Relaxed structures: P-6m2 InSe(0001) on P21/c LaVO4(010)

7 cells of InSe(0001) on 2 of LaVO4(010), with [10-10] along [100]; the film is strained by −2.8% and −4.8% in the plane and +2.5% along its normal. The learned potential PET-MAD placed the film on the substrate, for up to three pairs of terminations. DFT then relaxed up to 6 Å on each side of the interface, with the rest of the substrate held and the rest of the film rigid, and the same atoms of each slab alone.

The interface (56 In, 20 La, 80 O, 56 Se and 20 V atoms), relaxed in r2SCAN+rVV10:
232
Lattice="6.707 0 0 3.0819 13.5573 0 0 0 64.8" pbc="T T F"
O 4.454 5.15 6.627
O 9.348 11.929 6.627
O 6.929 6.565 7.191
O 5.116 13.344 7.191
V 5.796 5.399 7.65
V 3.983 12.177 7.65
La 2.387 5.332 7.764
La 7.282 12.11 7.764
O 2.453 2.802 7.856
O 6.85 4.057 7.919
O 7.347 9.58 7.856
O 5.037 10.835 7.919
O 4.662 0.905 8.26
O 2.85 7.684 8.26
V 3.544 2.06 8.913
V 8.439 8.839 8.913
La 6.923 1.865 9.014
La 5.111 8.644 9.014
O 5.062 6.028 9.088
O 3.25 12.807 9.088
O 4.634 3.218 9.484
O 2.821 9.997 9.484
O 2.47 1.496 10.143
O 7.365 8.274 10.143
O 2.429 5.22 10.155
O 7.324 11.998 10.155
O 6.993 3.504 10.876
O 5.18 10.282 10.876
O 6.534 0.804 11.281
La 4.691 4.907 11.263
O 4.721 7.582 11.281
La 2.878 11.685 11.263
V 1.301 4.756 11.371
V 6.195 11.535 11.371
O 6.896 5.952 11.812
O 5.083 12.73 11.812
O 4.477 2.595 12.174
O 2.665 9.374 12.174
V 5.573 1.352 12.581
La 2.255 1.513 12.643
V 3.76 8.131 12.581
La 7.15 8.291 12.643
O 2.265 4.159 12.651
O 7.159 10.938 12.651
O 4.495 0.11 13.008
O 2.682 6.889 13.008
O 6.733 1.734 13.798
O 4.868 5.045 13.761
O 4.921 8.512 13.798
O 3.056 11.824 13.761
O 7.107 6.669 14.551
O 5.294 13.447 14.551
O 2.63 2.619 14.908
La 2.639 5.266 14.916
O 7.524 9.398 14.908
La 7.534 12.044 14.916
V 6.029 5.427 14.977
V 4.216 12.205 14.977
O 7.124 4.183 15.385
O 5.312 10.962 15.385
O 4.677 0.794 15.803
O 2.865 7.573 15.803
V 3.582 2.037 16.21
V 8.476 8.816 16.21
La 6.899 1.877 16.272
O 5.077 6.009 16.28
La 5.086 8.655 16.272
O 3.265 12.787 16.28
O 4.659 3.279 16.637
O 2.847 10.058 16.637
O 2.421 1.656 17.427
O 2.474 5.123 17.39
O 7.315 8.434 17.427
O 7.368 11.902 17.39
O 6.942 3.499 18.18
O 5.13 10.278 18.18
O 6.524 0.77 18.537
La 4.703 4.902 18.545
O 4.712 7.549 18.537
La 2.89 11.681 18.545
V 1.313 4.741 18.607
V 6.207 11.52 18.607
O 6.924 5.985 18.97
O 5.116 12.768 18.971
O 4.438 2.557 19.378
O 2.612 9.333 19.358
V 5.558 1.359 19.817
V 3.73 8.142 19.809
La 2.232 1.51 19.896
O 2.262 4.204 19.921
La 7.102 8.283 19.881
O 7.159 10.979 19.917
O 4.565 0.08 20.286
O 2.735 6.873 20.309
O 6.688 1.816 21.041
O 4.846 8.609 21.035
O 4.936 4.883 21.081
O 3.147 11.664 21.064
O 7.099 6.581 21.695
O 5.309 13.376 21.698
O 7.483 9.389 22.015
O 2.597 2.651 22.072
La 2.677 5.247 22.18
La 7.614 11.999 22.171
V 6.01 5.448 22.311
V 4.225 12.228 22.297
O 7.134 4.299 22.991
O 5.337 11.072 22.975
O 4.516 0.709 23.114
O 2.599 7.491 23.267
La 6.701 1.946 23.444
V 3.408 1.989 23.445
O 4.935 6.22 23.368
La 4.799 8.75 23.442
O 3.156 12.978 23.368
V 8.226 8.827 23.456
O 4.477 3.199 23.949
O 2.584 10.076 23.861
O 2.117 1.608 24.486
O 6.898 8.617 24.507
Se 4.239 4.994 26.686
Se 7.475 10.82 26.715
Se 4.105 12.741 26.695
Se 4.356 1.09 26.76
Se 0.877 3.072 26.786
Se 7.565 6.864 26.774
Se 4.157 8.841 26.784
In 3.179 3.038 28.041
In 6.58 1.062 28.114
In 6.42 4.971 28.129
In 3.082 6.84 28.11
In 6.448 8.837 28.057
In 2.996 10.825 28.064
In 6.313 12.703 28.091
In 3.161 3.031 30.844
In 6.401 8.84 30.849
In 6.558 1.089 30.876
In 6.469 4.965 30.881
In 3.088 6.902 30.874
In 3.006 10.775 30.855
In 6.32 12.713 30.865
Se 4.318 1.11 32.213
Se 0.926 3.047 32.213
Se 4.24 4.984 32.213
Se 7.555 6.921 32.213
Se 4.163 8.857 32.213
Se 7.477 10.794 32.213
Se 4.085 12.731 32.213
Se 6.557 1.104 35.395
Se 3.165 3.041 35.395
Se 6.479 4.978 35.395
Se 3.087 6.914 35.395
Se 6.402 8.851 35.395
Se 3.01 10.788 35.395
Se 6.324 12.725 35.395
In 2.087 1.086 36.743
In 5.401 3.022 36.743
In 2.009 4.959 36.743
In 5.324 6.896 36.743
In 8.639 8.833 36.743
In 5.246 10.77 36.743
In 8.561 12.706 36.743
In 2.085 1.086 39.52
In 5.4 3.023 39.52
In 2.008 4.96 39.52
In 5.322 6.896 39.52
In 8.637 8.833 39.52
In 5.245 10.77 39.52
In 8.559 12.707 39.52
Se 6.557 1.105 40.87
Se 3.164 3.041 40.87
Se 6.479 4.978 40.87
Se 3.087 6.915 40.87
Se 6.402 8.852 40.87
Se 3.009 10.788 40.87
Se 6.324 12.725 40.87
Se 4.32 1.111 44.053
Se 0.928 3.048 44.053
Se 4.243 4.985 44.053
Se 7.557 6.921 44.053
Se 4.165 8.858 44.053
Se 7.48 10.795 44.053
Se 4.087 12.732 44.053
In 6.557 1.092 45.401
In 3.164 3.029 45.401
In 6.479 4.965 45.401
In 3.087 6.902 45.401
In 6.401 8.839 45.401
In 3.009 10.776 45.401
In 6.324 12.713 45.401
In 6.554 1.091 48.18
In 3.161 3.028 48.18
In 6.476 4.965 48.18
In 3.084 6.902 48.18
In 6.398 8.838 48.18
In 3.006 10.775 48.18
In 6.321 12.712 48.18
Se 4.318 1.11 49.53
Se 0.926 3.047 49.53
Se 4.24 4.984 49.53
Se 7.555 6.921 49.53
Se 4.163 8.857 49.53
Se 7.477 10.794 49.53
Se 4.085 12.731 49.53
Se 6.557 1.104 52.711
Se 3.165 3.041 52.711
Se 6.479 4.978 52.711
Se 3.087 6.914 52.711
Se 6.402 8.851 52.711
Se 3.01 10.788 52.711
Se 6.324 12.725 52.711
In 2.087 1.086 54.06
In 5.401 3.022 54.06
In 2.009 4.959 54.06
In 5.324 6.896 54.06
In 8.639 8.833 54.06
In 5.246 10.77 54.06
In 8.561 12.706 54.06
In 2.097 1.082 56.836
In 5.412 3.019 56.836
In 2.019 4.956 56.836
In 5.334 6.892 56.836
In 8.649 8.829 56.836
In 5.256 10.766 56.836
In 8.571 12.703 56.836
Se 6.568 1.099 58.186
Se 3.176 3.036 58.186
Se 6.491 4.973 58.186
Se 3.098 6.91 58.186
Se 6.413 8.846 58.186
Se 3.021 10.783 58.186
Se 6.335 12.72 58.186

The strained slab of P-6m2 InSe(0001) alone (56 In and 56 Se atoms), relaxed in r2SCAN+rVV10:
112
Lattice="6.707 0 0 3.0819 13.5573 0 0 0 44.8" pbc="T T F"
Se 4.327 1.111 6.677
Se 0.935 3.048 6.677
Se 4.25 4.985 6.677
Se 7.564 6.922 6.677
Se 4.172 8.858 6.677
Se 7.487 10.795 6.677
Se 4.095 12.732 6.677
In 6.563 1.093 8.027
In 3.17 3.03 8.027
In 6.485 4.966 8.027
In 3.093 6.903 8.027
In 6.407 8.84 8.027
In 3.015 10.777 8.027
In 6.33 12.713 8.027
In 6.554 1.094 10.805
In 3.162 3.031 10.805
In 6.476 4.968 10.805
In 3.084 6.905 10.805
In 6.399 8.841 10.805
In 3.006 10.778 10.805
In 6.321 12.715 10.805
Se 4.317 1.114 12.15
Se 0.925 3.051 12.15
Se 4.239 4.987 12.15
Se 7.554 6.924 12.15
Se 4.162 8.861 12.15
Se 7.477 10.798 12.15
Se 4.084 12.734 12.15
Se 6.556 1.108 15.332
Se 3.164 3.044 15.332
Se 6.479 4.981 15.332
Se 3.086 6.918 15.332
Se 6.401 8.855 15.332
Se 3.009 10.791 15.332
Se 6.323 12.728 15.332
In 2.086 1.089 16.68
In 5.401 3.026 16.68
In 2.008 4.963 16.68
In 5.323 6.899 16.68
In 8.638 8.836 16.68
In 5.245 10.773 16.68
In 8.56 12.71 16.68
In 2.084 1.089 19.457
In 5.399 3.026 19.457
In 2.007 4.963 19.457
In 5.322 6.9 19.457
In 8.636 8.837 19.457
In 5.244 10.773 19.457
In 8.559 12.71 19.457
Se 6.556 1.108 20.808
Se 3.164 3.045 20.808
Se 6.478 4.981 20.808
Se 3.086 6.918 20.808
Se 6.401 8.855 20.808
Se 3.008 10.792 20.808
Se 6.323 12.729 20.808
Se 4.319 1.115 23.991
Se 0.927 3.051 23.991
Se 4.242 4.988 23.991
Se 7.556 6.925 23.991
Se 4.164 8.862 23.991
Se 7.479 10.798 23.991
Se 4.087 12.735 23.991
In 6.556 1.095 25.338
In 3.164 3.032 25.338
In 6.478 4.969 25.338
In 3.086 6.906 25.338
In 6.401 8.842 25.338
In 3.008 10.779 25.338
In 6.323 12.716 25.338
In 6.553 1.095 28.117
In 3.16 3.031 28.117
In 6.475 4.968 28.117
In 3.083 6.905 28.117
In 6.398 8.842 28.117
In 3.005 10.778 28.117
In 6.32 12.715 28.117
Se 4.317 1.114 29.467
Se 0.925 3.051 29.467
Se 4.239 4.987 29.467
Se 7.554 6.924 29.467
Se 4.162 8.861 29.467
Se 7.477 10.798 29.467
Se 4.084 12.734 29.467
Se 6.556 1.108 32.648
Se 3.164 3.044 32.648
Se 6.479 4.981 32.648
Se 3.086 6.918 32.648
Se 6.401 8.855 32.648
Se 3.009 10.791 32.648
Se 6.323 12.728 32.648
In 2.086 1.089 33.997
In 5.401 3.026 33.997
In 2.008 4.963 33.997
In 5.323 6.899 33.997
In 8.638 8.836 33.997
In 5.245 10.773 33.997
In 8.56 12.71 33.997
In 2.096 1.085 36.773
In 5.411 3.022 36.773
In 2.018 4.959 36.773
In 5.333 6.896 36.773
In 8.648 8.832 36.773
In 5.255 10.769 36.773
In 8.57 12.706 36.773
Se 6.568 1.103 38.123
Se 3.175 3.04 38.123
Se 6.49 4.976 38.123
Se 3.098 6.913 38.123
Se 6.412 8.85 38.123
Se 3.02 10.787 38.123
Se 6.335 12.723 38.123
